Relaxed point defects in AsPB2 (I-42d)

Each is one defect in a periodic cell, named by the atoms that it adds and removes. Nearby atoms may have rearranged, and its site needn't be the most stable one. Unless it was free, the lattice is the bulk crystal's, which may come from another functional.

One interstitial H atom (As20B40HP20, charge +1), loosely relaxed in HSE06:
81
Lattice="4.6593 0 9.3044 -9.3186 4.6593 0 -4.6593 -9.3186 0" pbc="T T T"
As -9.313 -4.666 0.011
P -6.983 -2.336 0.013
P -2.311 -2.333 0.002
As -9.303 -0.003 0.005
As -4.647 -0.008 0.006
P -6.98 2.322 0.006
B -5.96 -5.803 1.147
B -12.681 -3.502 1.124
B -10.572 -5.829 1.171
B -8.069 -3.497 1.172
B -3.39 -3.49 1.173
B -10.551 -1.166 1.163
B -5.9 -1.171 1.17
B -1.234 -1.171 1.17
B -8.054 1.158 1.171
B -3.408 1.161 1.176
As -4.505 -6.796 2.145
P -11.639 -4.66 2.339
P -6.997 -4.653 2.342
P -2.285 -4.639 2.322
As -9.31 -2.33 2.334
As -4.653 -2.341 2.332
P -6.976 -0.01 2.329
P -2.338 -0.031 2.321
As -9.302 2.325 2.329
As -4.658 2.327 2.335
H -4.794 -7.956 3.257
B -8.156 -5.744 3.497
B -3.447 -5.693 3.502
B -10.474 -3.585 3.495
B -5.818 -3.587 3.498
B -1.138 -3.579 3.501
B -8.144 -1.082 3.495
B -3.496 -1.096 3.505
B 1.165 -1.088 3.502
B -5.817 1.068 3.495
B -1.28 0.942 3.626
As -2.321 -7.002 4.657
P -9.314 -4.666 4.661
P -4.652 -4.66 4.658
As -6.981 -2.335 4.657
As -2.321 -2.35 4.661
P 0.001 -0.089 4.735
P -9.306 -0.011 4.658
P -4.652 -0.006 4.657
As -6.976 2.318 4.66
As -2.337 2.335 4.682
B -3.586 -8.166 5.827
B -5.721 -5.834 5.825
B -1.075 -5.831 5.824
B -8.233 -3.501 5.818
B -3.572 -3.504 5.824
B 1.089 -3.509 5.824
B -5.725 -1.176 5.819
B -3.582 1.153 5.834
B -5.733 3.486 5.825
B -1.096 -1.219 5.873
P -4.651 -7.001 6.989
As -6.979 -4.664 6.979
As -2.324 -4.672 6.987
P 0.019 -2.364 7.005
P -9.309 -2.34 6.977
P -4.642 -2.337 6.979
As -6.97 -0.008 6.977
As -2.327 -0.01 7
As 2.338 -0.008 6.987
P -4.652 2.325 6.988
B -1.16 -8.069 8.146
B -3.496 -5.917 8.15
B -5.801 -3.42 8.132
B -8.137 -1.262 8.133
B -5.815 1.244 8.149
B -3.482 3.4 8.148
B -1.171 -3.419 8.158
B -3.489 -1.263 8.154
B 1.174 -1.261 8.153
B -1.158 1.245 8.153
P -2.336 -7.004 9.3
As -9.309 -4.663 9.299
As 0.032 -4.659 9.298
P -6.949 -2.329 9.276

One interstitial H atom (As20B40HP20, atomic moments summing to 0.5 μB), relaxed in HSE06:
81
Lattice="4.6593 0 9.3044 -9.3186 4.6593 0 -4.6593 -9.3186 0" pbc="T T T"
P -6.981 -6.985 0.002
As -9.307 -4.655 0.002
As -4.652 -4.661 0.011
P -6.973 -2.322 0.004
P -2.32 -2.329 0.012
As -4.653 0.005 0.008
As -0.004 -0.003 0.005
P -6.973 2.349 0.004
H -11.381 -0.291 0.276
B -10.685 -1.045 1.061
B -10.558 -5.811 1.169
B -5.913 -5.819 1.17
B -12.733 -3.509 1.169
B -8.061 -3.483 1.161
B -3.421 -3.473 1.192
B -1.253 -1.161 1.172
B -5.915 -1.147 1.174
B -8.04 1.189 1.178
B -3.402 1.17 1.167
As -4.654 -6.983 2.328
P -11.643 -4.658 2.328
P -6.984 -4.649 2.328
As -9.314 -2.31 2.315
As -4.668 -2.306 2.339
As 0.004 -2.322 2.335
P -6.98 0.017 2.337
P -2.324 0.006 2.331
As -4.651 2.334 2.329
P -2.356 -4.623 2.384
B -8.15 -5.728 3.489
B -3.506 -5.729 3.513
B -10.484 -3.567 3.482
B -5.827 -3.572 3.498
B -1.162 -3.566 3.517
B -8.156 -1.06 3.491
B -3.492 -1.063 3.5
B 1.17 -1.072 3.497
B -5.816 1.088 3.501
B -1.159 1.083 3.493
P -9.312 -4.646 4.642
As -6.98 -6.982 4.652
As -2.329 -6.984 4.653
P 0.005 -4.651 4.662
P -4.662 -4.648 4.663
As -6.99 -2.32 4.655
As -2.326 -2.313 4.667
P -4.651 0.011 4.661
P 0.009 0.007 4.654
As -6.984 2.335 4.662
B -3.578 -8.149 5.823
B -5.737 -5.819 5.819
B -1.083 -5.82 5.814
B -8.243 -3.487 5.815
B -3.58 -3.485 5.827
B 1.083 -3.49 5.829
B -5.733 -1.157 5.82
B -1.068 -1.155 5.823
B -3.573 1.176 5.82
B -5.73 3.508 5.811
P -4.653 -6.982 6.981
P -0.01 -6.99 6.969
As -6.986 -4.655 6.975
As -2.323 -4.653 6.983
P -4.654 -2.321 6.984
P 0.008 -2.326 6.988
As -6.978 -0.001 6.989
As -2.313 0.012 6.98
As 2.333 0 6.981
P -4.648 2.347 6.972
B -1.168 -8.066 8.144
B -3.487 -5.908 8.146
B -5.819 -3.416 8.141
B -8.167 -1.272 8.133
B -3.468 -1.25 8.139
B -5.8 1.271 8.139
B -3.489 3.417 8.146
B -1.157 -3.404 8.151
B 1.171 -1.251 8.152
B -1.157 1.263 8.151
P -7.016 -2.381 9.279
As -4.585 0.04 9.284

One interstitial H atom (As20B40HP20, charge -1), relaxed in HSE06:
81
Lattice="4.6593 0 9.3044 -9.3186 4.6593 0 -4.6593 -9.3186 0" pbc="T T T"
P -6.978 -6.993 0.009
As -13.968 -4.658 0.013
As -9.293 -4.651 0.021
As -4.659 -4.662 0.012
P -6.977 -2.336 0.024
P -2.321 -2.322 0.013
As -4.653 -0.001 0.013
P -6.971 2.338 0.014
H -11.576 -0.092 0.123
B -10.905 -0.812 0.834
B -10.55 -5.818 1.174
B -5.897 -5.838 1.178
B -12.709 -3.503 1.173
B -8.033 -3.511 1.201
B -3.45 -3.445 1.201
B -1.247 -1.158 1.173
B -5.923 -1.146 1.181
B -8.05 1.176 1.182
B -3.4 1.162 1.173
As -4.637 -6.993 2.332
P -11.62 -4.656 2.337
P -6.962 -4.674 2.334
As -9.299 -2.326 2.309
As -4.684 -2.293 2.349
As 0.007 -2.326 2.337
P -6.989 0.004 2.346
P -2.319 0.001 2.338
As -4.646 2.327 2.336
P -2.371 -4.603 2.368
B -8.14 -5.741 3.499
B -3.492 -5.732 3.507
B -10.442 -3.582 3.493
B -5.821 -3.581 3.508
B -1.159 -3.578 3.513
B -8.138 -1.1 3.507
B -3.488 -1.068 3.508
B 1.182 -1.074 3.496
B -5.814 1.078 3.504
B -1.15 1.078 3.499
As -2.314 -6.993 4.64
As -6.972 -6.992 4.661
P -9.306 -4.659 4.652
P -4.652 -4.656 4.666
As -6.976 -2.326 4.67
As -2.317 -2.324 4.669
P -9.305 -0.01 4.654
P -4.645 0.004 4.671
P 0.018 0 4.659
As -6.976 2.33 4.665
B -3.567 -8.149 5.821
B -5.73 -5.822 5.827
B -1.088 -5.826 5.807
B -8.235 -3.495 5.822
B -3.574 -3.491 5.832
B 1.088 -3.502 5.823
B -5.72 -1.169 5.833
B -1.064 -1.163 5.827
B -3.567 1.169 5.83
B -5.718 3.501 5.818
P -4.645 -6.988 6.987
P -0.02 -6.996 6.958
As -6.974 -4.654 6.989
As -2.32 -4.66 6.986
P -4.643 -2.327 6.999
P 0.013 -2.337 6.99
As -6.973 -0.004 6.984
As -2.314 -0.003 6.993
As 2.339 -0.005 6.983
P -4.641 2.348 6.976
B -1.164 -8.072 8.147
B -8.188 -1.278 8.11
B -5.789 1.284 8.126
B -3.486 -5.91 8.155
B -5.812 -3.413 8.158
B -1.163 -3.408 8.157
B -3.47 -1.257 8.163
B 1.172 -1.251 8.153
B -1.155 1.256 8.155
B -3.48 3.415 8.154
P -7.021 -2.353 9.268
As -4.608 0.036 9.285
